Relaxed structures: P63/mmc Ti3Al(10-10) on Fm-3m TiN(100)

2 cells of Ti3Al(10-10) on 6 of TiN(100), with [1-210] along [011]; the film is strained by +4.3% and −2.9% in the plane and −1.2% along its normal. The learned potential PET-MAD placed the film on the substrate, for up to three pairs of terminations. DFT then relaxed up to 6 Å on each side of the interface, with the rest of the substrate held and the rest of the film rigid, and the same atoms of each slab alone.

The interface (12 Al, 36 N and 72 Ti atoms), relaxed in r2SCAN+rVV10:
120
Lattice="5.9858 0 0 0 8.9787 0 0 0 40.32" pbc="T T F"
N 0.001 0 7.396
N 2.994 0 7.396
N 0.001 2.993 7.396
N 2.994 2.993 7.396
N 0.001 5.985 7.396
N 2.994 5.985 7.396
Ti 1.496 1.494 7.578
Ti 4.489 1.494 7.578
Ti 1.496 4.487 7.578
Ti 4.489 4.487 7.578
Ti 1.496 7.48 7.578
Ti 4.489 7.48 7.578
N 1.496 1.495 9.559
N 4.489 1.495 9.559
Ti 2.991 2.991 9.579
Ti 5.984 2.991 9.579
N 1.496 4.488 9.559
N 4.489 4.488 9.559
Ti 2.991 5.984 9.579
Ti 5.984 5.984 9.579
N 1.496 7.481 9.559
N 4.489 7.481 9.559
Ti 2.991 8.977 9.579
Ti 5.984 8.977 9.579
Ti 1.494 1.496 11.659
Ti 4.487 1.496 11.659
N -0.001 2.992 11.689
N 2.992 2.992 11.689
Ti 1.494 4.489 11.659
Ti 4.487 4.489 11.659
N -0.001 5.984 11.689
N 2.992 5.984 11.689
Ti 1.494 7.482 11.659
Ti 4.487 7.482 11.659
N -0.001 8.977 11.689
N 2.992 8.977 11.689
N 1.493 1.496 13.747
N 4.489 1.496 13.747
Ti 2.991 3.003 13.803
Ti 5.984 3.007 13.798
N 1.494 4.495 13.787
N 4.489 4.495 13.787
Ti 2.991 5.985 13.802
Ti 5.984 5.985 13.785
N 1.494 7.475 13.787
N 4.489 7.475 13.787
Ti 2.991 8.966 13.803
Ti 5.984 8.963 13.798
Ti 1.496 1.496 15.835
Ti 4.487 1.496 15.835
N 2.991 3.005 15.865
N 5.984 3.003 15.856
Ti 1.499 4.516 15.939
Ti 4.484 4.516 15.94
Ti 1.499 7.454 15.939
Ti 4.484 7.454 15.939
N 2.991 8.965 15.865
N 5.984 8.967 15.856
N 2.991 5.985 15.959
N 5.984 5.985 15.963
Ti 2.991 0.103 17.875
Ti 5.984 0.075 17.86
Ti 2.991 2.888 17.875
Ti 5.984 2.916 17.86
N 1.471 1.496 17.994
N 4.511 1.496 17.994
N 1.495 4.441 18.061
N 4.487 4.441 18.061
Ti 2.991 5.985 18.096
N 1.495 7.529 18.061
N 4.487 7.529 18.061
Ti 5.984 5.985 18.152
Ti 1.494 4.059 20.054
Ti 4.489 4.059 20.054
Ti 1.494 7.911 20.054
Ti 4.489 7.912 20.054
Ti 0 1.496 20.603
Al 2.993 1.496 20.788
Al 2.992 5.985 21.051
Ti 5.984 5.985 21.101
Al 5.985 3.697 22.497
Al 5.985 8.273 22.497
Ti 2.992 3.744 22.558
Ti 2.992 8.226 22.558
Ti 1.442 1.495 23.235
Ti 4.542 1.496 23.236
Ti 1.429 5.984 23.366
Ti 4.555 5.986 23.367
Ti 1.438 3.738 25.033
Ti 4.549 3.743 25.033
Ti 1.438 8.227 25.033
Ti 4.549 8.233 25.033
Al 0 1.495 25.807
Ti 2.992 1.496 25.751
Al 0 5.984 25.807
Ti 2.992 5.985 25.751
Al 2.994 3.741 27.431
Al 2.994 8.23 27.431
Ti 0.002 3.74 27.487
Ti 0.002 8.229 27.487
Ti 1.552 1.501 28.207
Ti 4.43 1.491 28.205
Ti 1.552 5.99 28.207
Ti 4.43 5.981 28.205
Ti 1.549 3.744 29.95
Ti 1.549 8.233 29.95
Ti 4.443 3.74 29.951
Ti 4.443 8.23 29.951
Ti 0.002 1.497 30.683
Al 2.994 1.496 30.672
Ti 0.002 5.987 30.683
Al 2.994 5.986 30.672
Ti 2.996 3.738 32.331
Ti 2.996 8.228 32.331
Al 0.003 3.739 32.38
Al 0.003 8.228 32.38
Ti 1.541 1.494 33.008
Ti 4.448 1.496 33.009
Ti 1.541 5.984 33.008
Ti 4.448 5.985 33.009

The strained slab of P63/mmc Ti3Al(10-10) alone (12 Al and 36 Ti atoms), relaxed in r2SCAN+rVV10:
48
Lattice="5.9858 0 0 0 8.9787 0 0 0 25.92" pbc="T T F"
Ti 1.43 3.737 6.538
Ti 4.544 3.737 6.538
Ti 1.43 8.226 6.538
Ti 4.544 8.226 6.538
Al 2.987 1.492 7.139
Al 2.987 5.982 7.138
Ti 5.979 1.492 7.263
Ti 5.979 5.982 7.263
Ti 2.987 3.737 8.847
Ti 2.987 8.227 8.847
Al 5.98 3.737 8.88
Al 5.98 8.226 8.88
Ti 1.427 1.492 9.63
Ti 4.546 1.493 9.63
Ti 1.427 5.981 9.63
Ti 4.546 5.982 9.63
Ti 1.432 3.734 11.374
Ti 4.543 3.74 11.375
Ti 1.432 8.224 11.374
Ti 4.543 8.229 11.375
Ti 2.986 1.492 12.092
Al 5.98 1.491 12.148
Ti 2.986 5.982 12.092
Al 5.98 5.981 12.148
Al 2.989 3.737 13.773
Ti 5.982 3.737 13.828
Al 2.989 8.227 13.773
Ti 5.982 8.226 13.828
Ti 1.546 1.497 14.548
Ti 4.425 1.488 14.546
Ti 1.546 5.987 14.548
Ti 4.425 5.977 14.546
Ti 1.543 3.74 16.291
Ti 4.437 3.737 16.293
Ti 1.543 8.229 16.291
Ti 4.437 8.226 16.293
Al 2.989 1.493 17.013
Ti 5.982 1.494 17.024
Al 2.989 5.982 17.013
Ti 5.982 5.983 17.024
Ti 2.99 3.735 18.673
Al 5.983 3.736 18.721
Ti 2.99 8.224 18.673
Al 5.983 8.225 18.721
Ti 1.535 1.491 19.349
Ti 4.442 1.492 19.35
Ti 1.535 5.98 19.349
Ti 4.442 5.981 19.35

The interface (12 Al, 36 N and 72 Ti atoms), relaxed in r2SCAN+rVV10:
120
Lattice="5.9858 0 0 0 8.9787 0 0 0 40.32" pbc="T T F"
N 0.001 0 7.349
N 2.994 0 7.349
N 0.001 2.993 7.349
N 2.994 2.993 7.349
N 0.001 5.985 7.349
N 2.994 5.985 7.349
Ti 1.496 1.494 7.532
Ti 4.489 1.494 7.532
Ti 1.496 4.487 7.532
Ti 4.489 4.487 7.532
Ti 1.496 7.48 7.532
Ti 4.489 7.48 7.532
N 1.496 1.495 9.512
N 4.489 1.495 9.512
Ti 2.991 2.991 9.533
Ti 5.984 2.991 9.533
N 1.496 4.488 9.512
N 4.489 4.488 9.512
Ti 2.991 5.984 9.533
Ti 5.984 5.984 9.533
N 1.496 7.481 9.512
N 4.489 7.481 9.512
Ti 2.991 8.977 9.533
Ti 5.984 8.977 9.533
Ti 1.494 1.496 11.613
Ti 4.487 1.496 11.613
N -0.001 2.992 11.642
N 2.992 2.992 11.642
Ti 1.494 4.489 11.613
Ti 4.487 4.489 11.613
N -0.001 5.984 11.642
N 2.992 5.984 11.642
Ti 1.494 7.482 11.613
Ti 4.487 7.482 11.613
N -0.001 8.977 11.642
N 2.992 8.977 11.642
Ti 0.005 -0.001 13.749
Ti 2.984 -0.001 13.749
N 1.494 1.493 13.727
N 4.487 1.493 13.732
N 1.494 4.489 13.721
N 4.487 4.489 13.723
N 1.494 7.484 13.727
N 4.487 7.485 13.732
Ti -0.001 2.989 13.762
Ti 2.989 2.989 13.762
Ti 2.99 5.989 13.761
Ti 5.985 5.989 13.761
Ti 1.494 1.469 15.841
N 2.999 2.983 15.819
N 5.976 2.984 15.819
Ti 1.494 4.488 15.829
Ti 4.487 4.489 15.828
N 2.998 5.994 15.819
N 5.976 5.994 15.819
Ti 1.494 7.509 15.842
N 2.997 -0.001 15.904
N 5.978 -0.001 15.904
Ti 4.487 1.466 15.883
Ti 4.487 7.511 15.883
Ti 0.019 3.036 17.82
Ti 2.969 3.036 17.821
Ti 0.019 5.941 17.82
Ti 2.969 5.941 17.82
N 4.487 1.537 17.981
N 1.494 1.555 17.951
N 1.494 7.423 17.951
N 4.487 7.44 17.981
Ti 0.024 -0.001 18.079
Ti 2.965 -0.001 18.079
N 1.494 4.489 18.139
N 4.487 4.489 18.249
Al 1.494 1.969 19.937
Al 1.494 7.008 19.937
Ti 4.487 1.885 19.979
Ti 4.487 7.092 19.979
Ti 0.047 4.489 20.369
Ti 2.941 4.489 20.369
Ti 0.07 -0.001 21.05
Ti 2.917 -0.001 21.05
Ti 0.06 2.28 22.416
Ti 2.929 2.279 22.416
Ti 0.06 6.698 22.417
Ti 2.929 6.698 22.416
Al 1.494 4.489 23.128
Ti 4.486 4.489 23.077
Ti 4.485 0 23.249
Al 1.494 -0.001 23.342
Ti 1.497 2.244 24.907
Al 4.489 2.244 24.851
Ti 1.497 6.733 24.907
Al 4.489 6.734 24.851
Ti 3.047 0.004 25.626
Ti 3.047 4.494 25.626
Ti 5.925 4.484 25.624
Ti 5.925 8.974 25.624
Ti 3.051 2.247 27.365
Ti 5.926 2.241 27.365
Ti 3.051 6.736 27.365
Ti 5.926 6.731 27.365
Ti 1.494 0 28.082
Ti 1.494 4.489 28.082
Al 4.488 4.488 28.138
Al 4.488 8.977 28.138
Al 1.496 2.246 29.741
Al 1.496 6.735 29.741
Ti 4.493 2.243 29.829
Ti 4.493 6.732 29.829
Ti 2.945 0 30.535
Ti 0.038 4.488 30.539
Ti 2.945 4.489 30.535
Ti 0.038 8.977 30.539
Ti 0.075 2.244 32.218
Ti 2.942 2.247 32.212
Ti 0.075 6.733 32.218
Ti 2.942 6.736 32.212
Ti 4.49 0 32.918
Ti 4.49 4.489 32.918
Al 1.503 0 33.028
Al 1.503 4.489 33.028

The strained slab of P63/mmc Ti3Al(10-10) alone (12 Al and 36 Ti atoms), relaxed in r2SCAN+rVV10:
48
Lattice="5.9858 0 0 0 8.9787 0 0 0 26.88" pbc="T T F"
Al 1.49 2.243 6.877
Ti 4.473 2.244 6.893
Al 1.485 6.733 6.877
Ti 4.491 6.733 6.893
Ti 0.008 0 7.685
Ti 0.008 4.487 7.685
Ti 2.969 4.489 7.685
Ti 2.969 8.976 7.685
Ti 0.035 2.243 9.395
Ti 2.94 2.243 9.393
Ti 0.036 6.732 9.394
Ti 2.94 6.732 9.394
Al 1.487 4.488 10.143
Ti 4.479 4.488 10.136
Al 1.487 8.977 10.143
Ti 4.479 8.977 10.136
Al 4.483 2.243 11.796
Al 4.483 6.733 11.796
Ti 1.49 2.243 11.851
Ti 1.49 6.732 11.851
Ti 3.04 0.003 12.571
Ti 3.04 4.493 12.571
Ti 5.918 4.483 12.569
Ti 5.918 8.973 12.569
Ti 3.044 2.246 14.31
Ti 5.919 2.24 14.31
Ti 3.044 6.735 14.31
Ti 5.919 6.73 14.31
Ti 1.487 4.488 15.027
Ti 1.487 8.977 15.027
Al 4.481 4.487 15.083
Al 4.481 8.976 15.083
Al 1.489 2.244 16.686
Al 1.489 6.734 16.686
Ti 4.486 2.242 16.774
Ti 4.486 6.731 16.774
Ti 0.031 4.487 17.484
Ti 2.938 4.488 17.48
Ti 0.031 8.976 17.484
Ti 2.938 8.978 17.48
Ti 0.068 2.243 19.162
Ti 2.935 2.246 19.156
Ti 0.068 6.732 19.162
Ti 2.935 6.735 19.156
Ti 4.484 4.488 19.863
Ti 4.484 8.978 19.863
Al 1.496 4.488 19.973
Al 1.496 8.977 19.973
